Relaxed crystal structures

Mo3BN5 (P63/mmc), relaxed in r2SCAN:
{"group": "P6_3/mmc", "cell": {"a": 2.785, "c": 28.274}, "sites": [["Mo", "2a", 0, 0, 0], ["Mo", "4e", 0, 0, 0.1027], ["B", "2c", "1/3", "2/3", 0.25], ["N", "2b", 0, 0, 0.25], ["N", "4f", "1/3", "2/3", 0.5518], ["N", "4f", "1/3", "2/3", 0.6437]]}

Mo3BN5 (Pbam), relaxed in r2SCAN:
{"group": "Pbam", "cell": {"a": 9.519, "b": 12.573, "c": 2.961}, "sites": [["Mo", "2a", 0, 0, 0], ["Mo", "2d", 0, 0.5, 0.5], ["Mo", "4g", -0.0141, 0.3124, 0], ["Mo", "4h", 0.2037, 0.097, 0.5], ["B", "4h", 0.2778, 0.345, 0.5], ["N", "4h", 0.8563, 0.0556, 0.5], ["N", "4g", 0.3588, 0.0579, 0], ["N", "4h", 0.6258, 0.1461, 0.5], ["N", "4g", 0.0854, 0.162, 0], ["N", "4h", 0.8418, 0.2584, 0.5]]}

Mo3BN5 (P-1), relaxed in r2SCAN:
{"group": "P-1", "cell": {"a": 4.987, "b": 4.995, "c": 38.789, "alpha": 89.87, "beta": 89.24, "gamma": 60.08}, "sites": [["Mo", "2i", 0.0083, 0.1699, 0.4294], ["Mo", "2i", 0.0096, 0.5002, 0.167], ["Mo", "2i", 0.0305, 0.816, 0.2881], ["Mo", "2i", 0.262, 0.8813, 0.7846], ["Mo", "2i", 0.3023, 0.51, 0.7115], ["Mo", "2i", 0.3155, 0.8432, 0.6413], ["Mo", "2i", 0.3186, 0.1762, 0.5706], ["Mo", "2i", 0.3329, 0.8344, 0.5], ["Mo", "2i", 0.3358, 0.4969, 0.4294], ["Mo", "2i", 0.3491, 0.831, 0.3587], ["Mo", "2i", 0.3545, 0.1654, 0.2879], ["Mo", "2i", 0.3889, 0.8568, 0.2157], ["B", "2i", 0.1715, 0.1665, 0.9555], ["B", "2i", 0.1715, 0.6663, 0.9555], ["B", "2i", 0.3283, 0.3337, 0.0445], ["B", "2i", 0.3285, 0.8336, 0.0443], ["N", "2i", 0.0041, 0.5081, 0.8755], ["N", "2i", 0.0045, 0.8409, 0.4625], ["N", "2i", 0.0133, 0.8373, 0.3964], ["N", "2i", 0.0238, 0.1479, 0.3212], ["N", "2i", 0.0275, 0.1448, 0.255], ["N", "2i", 0.0401, 0.8433, 0.1863], ["N", "2i", 0.1619, 0.1667, 0.0442], ["N", "2i", 0.1619, 0.6668, 0.0443], ["N", "2i", 0.3127, 0.1694, 0.7447], ["N", "2i", 0.321, 0.1635, 0.6788], ["N", "2i", 0.3296, 0.5047, 0.6037], ["N", "2i", 0.3317, 0.5055, 0.8077], ["N", "2i", 0.3382, 0.3332, 0.9557], ["N", "2i", 0.338, 0.5016, 0.5375], ["N", "2i", 0.3382, 0.8332, 0.9553], ["N", "2i", 0.347, 0.1558, 0.4625], ["N", "2i", 0.3551, 0.1535, 0.3964], ["N", "2i", 0.3651, 0.4914, 0.3216], ["N", "2i", 0.3732, 0.492, 0.2558], ["N", "2i", 0.3785, 0.1563, 0.1864]]}

Mo5N6 (P63/mcm), relaxed in r2SCAN:
{"group": "P6_3/mcm", "cell": {"a": 4.877, "c": 11.123}, "sites": [["Mo", "4d", "1/3", "2/3", 0], ["Mo", "4c", "1/3", "2/3", 0.25], ["Mo", "2a", 0, 0, 0.25], ["N", "12k", 0.6664, 0, 0.131]]}

Mo3BN5 (P-3), relaxed in r2SCAN:
{"group": "P-3", "cell": {"a": 4.96, "c": 38.939}, "sites": [["Mo", "2d", "1/3", "2/3", 0], ["N", "6g", 0.6653, 0, 0.0372], ["Mo", "2c", 0, 0, 0.0709], ["Mo", "2d", "1/3", "2/3", 0.0709], ["Mo", "2d", "2/3", "1/3", 0.0709], ["N", "6g", 0.666, 0, 0.1046], ["Mo", "2d", "1/3", "2/3", 0.1419], ["Mo", "2d", "2/3", "1/3", 0.1419], ["N", "6g", 0.3337, 0, 0.1786], ["Mo", "2c", 0, 0, 0.2121], ["Mo", "2d", "1/3", "2/3", 0.2126], ["Mo", "2d", "2/3", "1/3", 0.2126], ["N", "6g", 0.3377, 0, 0.2454], ["Mo", "2d", "1/3", "2/3", 0.2855], ["Mo", "2d", "2/3", "1/3", 0.2855], ["N", "6g", 0.6458, 0, 0.313], ["Mo", "2c", 0, 0, 0.3339], ["N", "2c", 0, 0, 0.3765], ["B", "2d", "2/3", "1/3", 0.4559], ["B", "6g", 0.1666, 0.3332, 0.4557], ["N", "2d", "1/3", "2/3", 0.4555], ["N", "6g", 0.3334, 0.1667, 0.456]]}

Mo3BN5 (P1), relaxed in r2SCAN:
{"group": "P1", "cell": {"a": 4.936, "b": 4.933, "c": 38.984, "alpha": 90.57, "beta": 88.85, "gamma": 120.04}, "sites": [["Mo", "1a", 0, 0, 0], ["Mo", "1a", 0.3333, 0.6666, 0], ["Mo", "1a", 0.6667, 0.3333, 0], ["Mo", "1a", 0.3219, 0.6669, 0.071], ["Mo", "1a", 0.6554, 0.3328, 0.071], ["Mo", "1a", 0.3445, 0.667, 0.9289], ["Mo", "1a", 0.6779, 0.333, 0.9289], ["Mo", "1a", -0.023, -0.0004, 0.142], ["Mo", "1a", 0.3104, 0.6664, 0.142], ["Mo", "1a", 0.6435, 0.3328, 0.142], ["Mo", "1a", 0.0225, 0.0001, 0.8582], ["Mo", "1a", 0.3558, 0.6667, 0.8579], ["Mo", "1a", 0.6893, 0.3337, 0.858], ["Mo", "1a", 0.2984, 0.6646, 0.2131], ["Mo", "1a", 0.6336, 0.3344, 0.2131], ["Mo", "1a", 0.366, 0.6657, 0.7867], ["Mo", "1a", 0.6976, 0.3327, 0.787], ["Mo", "1a", -0.051, -0.0006, 0.2828], ["Mo", "1a", 0.2846, 0.6633, 0.2842], ["Mo", "1a", 0.6206, 0.3354, 0.2842], ["Mo", "1a", 0.0433, -0.0018, 0.7189], ["Mo", "1a", 0.3485, 0.6526, 0.7144], ["Mo", "1a", 0.6941, 0.3472, 0.7156], ["Mo", "1a", 0.2703, -0.0008, 0.3458], ["N", "1a", 0.6602, -0.0001, 0.0337], ["N", "1a", -0.0053, 0.6656, 0.0337], ["N", "1a", 0.3291, 0.3343, 0.0337], ["N", "1a", 0.6714, 0.0002, 0.9663], ["N", "1a", 0.0056, 0.666, 0.9662], ["N", "1a", 0.3394, 0.334, 0.9662], ["N", "1a", 0.3166, -0.0005, 0.1083], ["N", "1a", -0.0179, 0.3339, 0.1083], ["N", "1a", 0.6479, 0.6652, 0.1083], ["N", "1a", 0.3515, 0.0003, 0.8918], ["N", "1a", 0.0172, 0.3346, 0.8919], ["N", "1a", 0.6824, 0.6656, 0.8918], ["N", "1a", 0.3057, -0.0005, 0.1757], ["N", "1a", -0.0286, 0.3331, 0.1758], ["N", "1a", 0.6377, 0.6658, 0.1758], ["N", "1a", 0.3611, 0.0007, 0.8246], ["N", "1a", 0.0276, 0.3335, 0.8244], ["N", "1a", 0.6945, 0.6676, 0.8243], ["N", "1a", 0.6223, -0.0006, 0.25], ["N", "1a", -0.0411, 0.6675, 0.2498], ["N", "1a", 0.291, 0.3316, 0.2498], ["N", "1a", 0.6906, 0.0003, 0.748], ["N", "1a", 0.0356, 0.6667, 0.7521], ["N", "1a", 0.3684, 0.3337, 0.7522], ["N", "1a", 0.6091, -0.0007, 0.3165], ["N", "1a", -0.0523, 0.6679, 0.3161], ["N", "1a", 0.2792, 0.3308, 0.3161], ["N", "1a", 0.6106, -0.1012, 0.664], ["N", "1a", 0.0234, 0.6695, 0.687], ["N", "1a", 0.3601, 0.3137, 0.6871], ["N", "1a", 0.258, -0.0011, 0.3881], ["N", "1a", 0.6844, -0.0328, 0.6371], ["B", "1a", 0.4091, 0.3295, 0.4682], ["B", "1a", -0.0909, 0.3297, 0.4685], ["B", "1a", 0.4091, 0.8298, 0.4682], ["B", "1a", -0.0907, 0.8298, 0.4682], ["N", "1a", 0.5759, 0.1631, 0.4686], ["N", "1a", 0.0758, 0.1631, 0.4685], ["N", "1a", 0.5759, 0.6631, 0.468], ["N", "1a", 0.0758, 0.663, 0.4685], ["N", "1a", 0.3944, 0.328, 0.5568], ["N", "1a", -0.1056, 0.328, 0.5566], ["N", "1a", 0.3944, 0.828, 0.5567], ["N", "1a", -0.1056, 0.828, 0.5566], ["B", "1a", 0.5612, 0.1615, 0.5565], ["B", "1a", 0.0611, 0.1614, 0.5565], ["B", "1a", 0.5611, 0.6614, 0.5565], ["B", "1a", 0.0611, 0.6614, 0.5565]]}

Mo3N4 (P-31m), relaxed in r2SCAN:
{"group": "P-31m", "cell": {"a": 4.93, "c": 10.694}, "sites": [["Mo", "2c", "1/3", "2/3", 0], ["Mo", "1b", 0, 0, 0.5], ["Mo", "2e", 0, 0, 0.2453], ["Mo", "4h", "1/3", "2/3", 0.2618], ["N", "6k", 0.6616, 0, 0.1328], ["N", "6k", 0.6811, 0, 0.374]]}

Mo3BN5 (P1), relaxed in r2SCAN:
{"group": "P1", "cell": {"a": 4.948, "b": 4.95, "c": 39.54, "alpha": 89.98, "beta": 90.05, "gamma": 119.98}, "sites": [["Mo", "1a", 0, 0, 0.998], ["Mo", "1a", 0.3322, 0.6658, 0.0027], ["Mo", "1a", 0.6659, 0.3323, 0.0027], ["Mo", "1a", -0.0024, -0.0029, 0.067], ["Mo", "1a", 0.3332, 0.6666, 0.9321], ["Mo", "1a", 0.6661, 0.3333, 0.9321], ["Mo", "1a", -0.005, -0.0062, 0.136], ["Mo", "1a", 0.3291, 0.6616, 0.1313], ["Mo", "1a", 0.6627, 0.328, 0.1313], ["Mo", "1a", -0.0011, -0.0001, 0.8617], ["Mo", "1a", 0.3323, 0.6667, 0.862], ["Mo", "1a", 0.6655, 0.333, 0.862], ["Mo", "1a", 0.3286, 0.6598, 0.202], ["Mo", "1a", 0.6625, 0.328, 0.202], ["Mo", "1a", 0.3311, 0.6648, 0.7921], ["Mo", "1a", 0.6661, 0.3348, 0.7921], ["Mo", "1a", -0.0091, -0.006, 0.271], ["Mo", "1a", 0.3265, 0.6579, 0.2722], ["Mo", "1a", 0.6626, 0.33, 0.2722], ["Mo", "1a", -0.0078, -0.0003, 0.7234], ["Mo", "1a", 0.3281, 0.6636, 0.722], ["Mo", "1a", 0.6641, 0.3358, 0.722], ["Mo", "1a", 0.3221, -0.006, 0.3328], ["Mo", "1a", 0.3228, -0.0003, 0.6614], ["N", "1a", 0.6812, -0.0014, 0.0329], ["N", "1a", -0.0011, 0.6811, 0.0329], ["N", "1a", 0.3198, 0.3195, 0.0325], ["N", "1a", 0.6591, -0.0005, 0.9677], ["N", "1a", -0.0007, 0.6592, 0.9677], ["N", "1a", 0.3393, 0.3395, 0.9675], ["N", "1a", 0.3138, -0.0049, 0.1011], ["N", "1a", -0.004, 0.3128, 0.1011], ["N", "1a", 0.6752, 0.6742, 0.1014], ["N", "1a", 0.3323, 0, 0.8949], ["N", "1a", -0.0009, 0.333, 0.8949], ["N", "1a", 0.666, 0.6668, 0.8949], ["N", "1a", 0.3356, -0.0056, 0.1663], ["N", "1a", -0.0044, 0.3341, 0.1663], ["N", "1a", 0.6561, 0.6546, 0.1664], ["N", "1a", 0.333, -0.0002, 0.8287], ["N", "1a", -0.0013, 0.3339, 0.8286], ["N", "1a", 0.6646, 0.6658, 0.8286], ["N", "1a", 0.6591, -0.0061, 0.2387], ["N", "1a", -0.0047, 0.6628, 0.2385], ["N", "1a", 0.3264, 0.3252, 0.2385], ["N", "1a", 0.6606, -0.0003, 0.7557], ["N", "1a", -0.003, 0.6677, 0.7559], ["N", "1a", 0.329, 0.3317, 0.7559], ["N", "1a", 0.6556, -0.006, 0.304], ["N", "1a", -0.0048, 0.6628, 0.3037], ["N", "1a", 0.3264, 0.3252, 0.3037], ["N", "1a", 0.657, -0.0004, 0.6902], ["N", "1a", -0.0037, 0.6686, 0.6906], ["N", "1a", 0.3274, 0.3308, 0.6906], ["N", "1a", 0.3167, -0.0058, 0.3745], ["N", "1a", 0.3171, -0.0002, 0.6197], ["B", "1a", 0.4848, 0.3289, 0.4533], ["B", "1a", -0.0151, 0.329, 0.4536], ["B", "1a", 0.4848, 0.8291, 0.4533], ["B", "1a", -0.0149, 0.8292, 0.4533], ["N", "1a", 0.6517, 0.1624, 0.4536], ["N", "1a", 0.1516, 0.1624, 0.4536], ["N", "1a", 0.6516, 0.6624, 0.4531], ["N", "1a", 0.1516, 0.6623, 0.4536], ["N", "1a", 0.4851, 0.3293, 0.5404], ["N", "1a", -0.015, 0.3293, 0.5409], ["N", "1a", 0.4851, 0.8292, 0.5405], ["N", "1a", -0.015, 0.8292, 0.5404], ["B", "1a", 0.6515, 0.1625, 0.5407], ["B", "1a", 0.1518, 0.1625, 0.5407], ["B", "1a", 0.6517, 0.6626, 0.5405], ["B", "1a", 0.1518, 0.6627, 0.5407]]}

Mo3B2N6 (Cmcm), no spin, relaxed in r2SCAN:
{"group": "Cmcm", "cell": {"a": 8.309, "b": 5.17, "c": 9.676}, "sites": [["Mo", "4c", 0, 0.0652, 0.25], ["Mo", "8g", 0.3294, 0.075, 0.25], ["N", "8f", 0, 0.7332, 0.1189], ["N", "16h", 0.1494, 0.2483, 0.1173], ["B", "8f", 0, 0.2564, 0.0301]]}

Mo3BN6 (Cmc21), no spin, relaxed in r2SCAN:
{"group": "Cmc2_1", "cell": {"a": 8.747, "b": 5.008, "c": 9.514}, "sites": [["Mo", "4a", 0, -0.0231, 0.25], ["Mo", "8b", 0.3282, -0.0114, 0.2661], ["N", "4a", 0, 0.6216, 0.1349], ["N", "8b", 0.1407, 0.1884, 0.1217], ["N", "4a", 0, 0.6473, 0.3921], ["N", "8b", 0.1597, 0.1574, 0.373], ["B", "4a", 0, 0.3323, 0.049]]}

Mo3BN5 (Cm), relaxed in r2SCAN:
{"group": "Cm", "cell": {"a": 4.965, "b": 8.518, "c": 27.79, "beta": 89.86}, "sites": [["N", "2a", 0.6667, 0, 0], ["N", "4b", 0.6798, 0.3357, -0.0017], ["Mo", "2a", 0.0034, 0, 0.046], ["Mo", "4b", 0.0118, 0.3318, 0.0444], ["N", "2a", 0.6737, 0, 0.0925], ["N", "4b", 0.6753, 0.3347, 0.0921], ["Mo", "4b", 0.0099, 0.3324, 0.1444], ["N", "2a", 0.3476, 0, 0.1949], ["N", "4b", 0.3377, 0.3303, 0.195], ["Mo", "2a", 0.0078, 0, 0.2384], ["Mo", "4b", 0.0067, 0.3333, 0.2449], ["N", "2a", 0.3264, 0, 0.2875], ["N", "4b", 0.3466, 0.3407, 0.2879], ["Mo", "2a", 0.0036, 0, 0.3368], ["N", "2a", 0.6812, 0, 0.3855], ["N", "4b", 0.6604, 0.3412, 0.385], ["Mo", "2a", -0.0006, 0, 0.4347], ["Mo", "4b", 0.0004, 0.3332, 0.4282], ["N", "2a", 0.6601, 0, 0.4778], ["N", "4b", 0.6692, 0.33, 0.4776], ["Mo", "4b", -0.0027, 0.3348, 0.5291], ["N", "2a", 0.3372, 0, 0.58], ["N", "4b", 0.3237, 0.3321, 0.5796], ["Mo", "2a", -0.0045, 0, 0.6228], ["Mo", "4b", -0.0027, 0.3302, 0.6288], ["N", "2a", 0.3235, 0, 0.6694], ["N", "4b", 0.8259, 0.1475, 0.673], ["B", "2a", 0.3247, 0, 0.7214], ["B", "2a", 0.8256, 0, 0.714], ["N", "2a", 0.071, 0, 0.7447], ["N", "2a", 0.5786, 0, 0.7446], ["B", "2a", 0.0693, 0, 0.7958], ["B", "2a", 0.579, 0, 0.7958], ["N", "2a", 0.3236, 0, 0.8208], ["N", "2a", 0.8239, 0, 0.8243], ["B", "2a", 0.3238, 0, 0.8713], ["B", "2a", 0.8234, 0, 0.8766], ["N", "2a", 0.0817, 0, 0.9015], ["N", "2a", 0.564, 0, 0.9005], ["Mo", "2a", 0.3232, 0, 0.9582]]}

Mo3BN5 (Cm), relaxed in r2SCAN:
{"group": "Cm", "cell": {"a": 4.941, "b": 8.512, "c": 38.387, "beta": 90.33}, "sites": [["N", "2a", 0.66, 0, 0.001], ["N", "4b", 0.6744, 0.3352, -0.0001], ["Mo", "2a", 0.001, 0, 0.0344], ["Mo", "4b", 0.0083, 0.3316, 0.0333], ["N", "2a", 0.6725, 0, 0.068], ["N", "4b", 0.6741, 0.3348, 0.0679], ["Mo", "4b", 0.0113, 0.3324, 0.1057], ["N", "2a", 0.3515, 0, 0.1423], ["N", "4b", 0.3421, 0.3305, 0.1424], ["Mo", "2a", 0.0141, 0, 0.1739], ["Mo", "4b", 0.0133, 0.3333, 0.1786], ["N", "2a", 0.3355, 0, 0.2095], ["N", "4b", 0.355, 0.3407, 0.2098], ["Mo", "2a", 0.0144, 0, 0.2451], ["N", "2a", 0.6932, 0, 0.2805], ["N", "4b", 0.6735, 0.3408, 0.2802], ["Mo", "2a", 0.0145, 0, 0.3162], ["Mo", "4b", 0.0153, 0.3332, 0.3115], ["N", "2a", 0.6772, 0, 0.3477], ["N", "4b", 0.6863, 0.3303, 0.3476], ["Mo", "4b", 0.0172, 0.3336, 0.3843], ["N", "2a", 0.3516, 0, 0.4224], ["N", "4b", 0.3519, 0.3336, 0.4224], ["Mo", "2a", 0.0201, 0, 0.4566], ["Mo", "4b", 0.0202, 0.3333, 0.4565], ["N", "2a", 0.3551, 0, 0.4908], ["N", "4b", 0.3549, 0.3333, 0.4908], ["Mo", "4b", 0.0237, 0.3332, 0.5288], ["N", "2a", 0.69, 0, 0.5652], ["N", "4b", 0.6955, 0.3329, 0.5657], ["Mo", "2a", 0.0235, 0, 0.5989], ["Mo", "4b", 0.0313, 0.3336, 0.6009], ["N", "2a", 0.6856, 0, 0.6315], ["N", "4b", 0.6994, 0.3359, 0.6336], ["Mo", "2a", 0.2932, 0, 0.6684], ["N", "2a", 0.0452, 0, 0.7016], ["N", "2a", 0.554, 0, 0.7021], ["B", "2a", 0.0474, 0, 0.7394], ["B", "2a", 0.5521, 0, 0.7392], ["N", "2a", 0.3002, 0, 0.7583], ["N", "2a", 0.801, 0, 0.7586], ["B", "2a", 0.3022, 0, 0.796], ["B", "2a", 0.8023, 0, 0.796], ["N", "2a", 0.0522, 0, 0.815], ["N", "2a", 0.554, 0, 0.815], ["B", "2a", 0.052, 0, 0.8526], ["B", "2a", 0.5575, 0, 0.8526], ["N", "2a", 0.3053, 0, 0.8706], ["N", "2a", 0.8059, 0, 0.8725], ["B", "2a", 0.307, 0, 0.9075], ["B", "2a", 0.8089, 0, 0.9111], ["N", "2a", 0.0665, 0, 0.9288], ["N", "2a", 0.5504, 0, 0.9282], ["Mo", "2a", 0.3149, 0, 0.9707]]}

Mo3BN5 (P1), relaxed in r2SCAN:
{"group": "P1", "cell": {"a": 4.971, "b": 4.928, "c": 38.142, "alpha": 89.92, "beta": 88.67, "gamma": 120.25}, "sites": [["N", "1a", 0.6667, 0, 0], ["N", "1a", -0.0081, 0.6688, 0.0021], ["N", "1a", 0.3443, 0.3458, 0.0008], ["Mo", "1a", -0.0056, 0.0004, 0.0352], ["Mo", "1a", 0.317, 0.6638, 0.034], ["Mo", "1a", 0.6589, 0.3296, 0.0342], ["N", "1a", 0.6501, -0.009, 0.0686], ["N", "1a", -0.0201, 0.6608, 0.0694], ["N", "1a", 0.3167, 0.3265, 0.0688], ["Mo", "1a", 0.3019, 0.6513, 0.1069], ["Mo", "1a", 0.6377, 0.3152, 0.1069], ["N", "1a", 0.2991, -0.0219, 0.1438], ["N", "1a", -0.0404, 0.3179, 0.1438], ["N", "1a", 0.6194, 0.638, 0.1439], ["Mo", "1a", -0.0477, -0.0264, 0.1754], ["Mo", "1a", 0.2836, 0.6395, 0.1801], ["Mo", "1a", 0.6169, 0.3067, 0.1802], ["N", "1a", 0.2625, -0.0312, 0.2112], ["N", "1a", -0.0582, 0.287, 0.2115], ["N", "1a", 0.624, 0.6506, 0.2115], ["Mo", "1a", -0.0671, -0.0353, 0.2471], ["N", "1a", 0.6015, -0.0406, 0.2826], ["N", "1a", -0.0789, 0.6411, 0.2823], ["N", "1a", 0.2393, 0.2766, 0.2822], ["Mo", "1a", -0.089, -0.0459, 0.3184], ["Mo", "1a", 0.2466, 0.6214, 0.3137], ["Mo", "1a", 0.5803, 0.2885, 0.3137], ["N", "1a", 0.565, -0.0503, 0.3499], ["N", "1a", -0.0955, 0.6104, 0.3498], ["N", "1a", 0.2434, 0.2896, 0.3498], ["Mo", "1a", 0.2275, 0.6131, 0.3871], ["Mo", "1a", 0.5578, 0.2761, 0.3871], ["N", "1a", 0.2223, -0.0601, 0.4245], ["N", "1a", -0.1165, 0.2802, 0.4244], ["N", "1a", 0.544, 0.6011, 0.4243], ["Mo", "1a", -0.1249, -0.0644, 0.4558], ["Mo", "1a", 0.2085, 0.6028, 0.4605], ["Mo", "1a", 0.542, 0.2691, 0.4605], ["N", "1a", 0.184, -0.0684, 0.4921], ["N", "1a", -0.1324, 0.2503, 0.4919], ["N", "1a", 0.5473, 0.6109, 0.4916], ["Mo", "1a", -0.137, -0.0698, 0.5269], ["N", "1a", 0.5403, -0.0753, 0.5629], ["N", "1a", -0.1454, 0.6073, 0.5631], ["N", "1a", 0.1749, 0.2445, 0.5634], ["Mo", "1a", -0.1529, -0.0788, 0.5992], ["Mo", "1a", 0.1803, 0.5893, 0.5942], ["Mo", "1a", 0.5132, 0.2531, 0.5943], ["N", "1a", 0.4951, -0.0834, 0.6305], ["N", "1a", -0.1617, 0.5695, 0.6298], ["N", "1a", 0.1828, 0.2634, 0.6299], ["Mo", "1a", 0.1761, 0.5767, 0.6677], ["Mo", "1a", 0.5047, 0.2482, 0.6679], ["N", "1a", 0.312, 0.4015, 0.7032], ["N", "1a", 0.8218, 0.4237, 0.7025], ["B", "1a", 0.3224, 0.4333, 0.7408], ["B", "1a", 0.8254, 0.4412, 0.7404], ["N", "1a", 0.0793, 0.4557, 0.7593], ["N", "1a", 0.5764, 0.4482, 0.7597], ["B", "1a", 0.0923, 0.4947, 0.7969], ["B", "1a", 0.5922, 0.4936, 0.7973], ["N", "1a", 0.3486, 0.5162, 0.8158], ["N", "1a", 0.8522, 0.5181, 0.8158], ["B", "1a", 0.3667, 0.5691, 0.8532], ["B", "1a", 0.8732, 0.5702, 0.8533], ["N", "1a", 0.13, 0.5962, 0.8729], ["N", "1a", 0.6303, 0.5973, 0.8708], ["B", "1a", 0.1509, 0.6489, 0.9114], ["B", "1a", 0.6512, 0.6528, 0.9075], ["N", "1a", 0.4174, 0.6736, 0.9287], ["N", "1a", 0.9029, 0.6785, 0.9279], ["Mo", "1a", 0.6642, 0.6842, 0.971]]}

Mo3BN5 (P1), relaxed in r2SCAN:
{"group": "P1", "cell": {"a": 4.957, "b": 4.939, "c": 27.97, "alpha": 94.08, "beta": 89.92, "gamma": 120.12}, "sites": [["N", "1a", 0.6667, 0, 0], ["N", "1a", -0.0063, 0.675, 0.0021], ["N", "1a", 0.3412, 0.3467, -0.0003], ["Mo", "1a", 0.0161, 0.0346, 0.0478], ["Mo", "1a", 0.3376, 0.697, 0.0461], ["Mo", "1a", 0.6794, 0.3609, 0.0461], ["N", "1a", 0.6918, 0.0535, 0.0936], ["N", "1a", 0.0209, 0.724, 0.0945], ["N", "1a", 0.3581, 0.3879, 0.0935], ["Mo", "1a", 0.3633, 0.7459, 0.1457], ["Mo", "1a", 0.7017, 0.4098, 0.1457], ["N", "1a", 0.3844, 0.104, 0.196], ["N", "1a", 0.0452, 0.4438, 0.196], ["N", "1a", 0.7049, 0.764, 0.1962], ["Mo", "1a", 0.0566, 0.1271, 0.2393], ["Mo", "1a", 0.391, 0.797, 0.2458], ["Mo", "1a", 0.7241, 0.4644, 0.2458], ["N", "1a", 0.3886, 0.1531, 0.2883], ["N", "1a", 0.0677, 0.4716, 0.2886], ["N", "1a", 0.7501, 0.8351, 0.2887], ["Mo", "1a", 0.0802, 0.18, 0.3374], ["N", "1a", 0.7697, 0.205, 0.3859], ["N", "1a", 0.0895, 0.8868, 0.3855], ["N", "1a", 0.407, 0.5215, 0.3853], ["Mo", "1a", 0.1009, 0.2306, 0.435], ["Mo", "1a", 0.4337, 0.8938, 0.4284], ["Mo", "1a", 0.7672, 0.5611, 0.4284], ["N", "1a", 0.7731, 0.2537, 0.4778], ["N", "1a", 0.1131, 0.9138, 0.4777], ["N", "1a", 0.4528, 0.5941, 0.4777], ["Mo", "1a", 0.4571, 0.9487, 0.5291], ["Mo", "1a", 0.7909, 0.611, 0.5288], ["N", "1a", 0.4756, 0.3076, 0.58], ["N", "1a", 0.1416, 0.6472, 0.5799], ["N", "1a", 0.8006, 0.9744, 0.5785], ["Mo", "1a", -0.1797, -0.3256, 0.6269], ["Mo", "1a", 0.1477, 0.329, 0.6244], ["Mo", "1a", 0.4916, 0.0025, 0.6286], ["N", "1a", 0.1551, -0.3213, 0.6717], ["N", "1a", 0.832, 0.0264, 0.6693], ["N", "1a", 0.4988, 0.3705, 0.6716], ["B", "1a", 0.5668, 0.501, 0.7214], ["B", "1a", 1.1114, 0.5888, 0.7209], ["N", "1a", 0.344, 0.5573, 0.7467], ["N", "1a", 0.846, 0.5549, 0.7466], ["B", "1a", 0.3516, 0.5763, 0.7982], ["B", "1a", 0.8571, 0.5749, 0.7982], ["N", "1a", 0.6043, 0.5763, 0.8229], ["N", "1a", 0.1138, 0.5948, 0.8259], ["B", "1a", 0.6201, 0.6071, 0.8735], ["B", "1a", 0.1242, 0.6157, 0.8787], ["N", "1a", 0.3879, 0.6262, 0.9032], ["N", "1a", 0.8692, 0.6242, 0.9024], ["Mo", "1a", 0.6434, 0.6547, 0.9606]]}

Mo3BN5 (P-1), relaxed in r2SCAN:
{"group": "P-1", "cell": {"a": 2.894, "b": 9.949, "c": 12.695, "alpha": 84.42, "beta": 84.18, "gamma": 89.99}, "sites": [["Mo", "2i", 0.0015, 0.2422, 0.0008], ["Mo", "2i", 0.0953, 0.7656, 0.7812], ["Mo", "2i", 0.099, 0.2703, 0.7832], ["Mo", "2i", 0.2894, 0.455, 0.4254], ["Mo", "2i", 0.4078, 0.485, 0.1995], ["Mo", "2i", 0.4128, 0.9837, 0.213], ["B", "2i", 0.0557, 0.9727, 0.5737], ["B", "2i", 0.2484, 0.7824, 0.4301], ["N", "2i", 0.0449, 0.9191, 0.8825], ["N", "2i", 0.0514, 0.4124, 0.8938], ["N", "2i", 0.1107, 0.9005, 0.479], ["N", "2i", 0.125, 0.945, 0.6839], ["N", "2i", 0.1438, 0.4533, 0.6938], ["N", "2i", 0.2502, 0.6483, 0.4852], ["N", "2i", 0.3598, 0.8017, 0.3144], ["N", "2i", 0.3607, 0.3144, 0.3093], ["N", "2i", 0.4495, 0.8265, 0.1126], ["N", "2i", 0.4525, 0.3208, 0.1079]]}
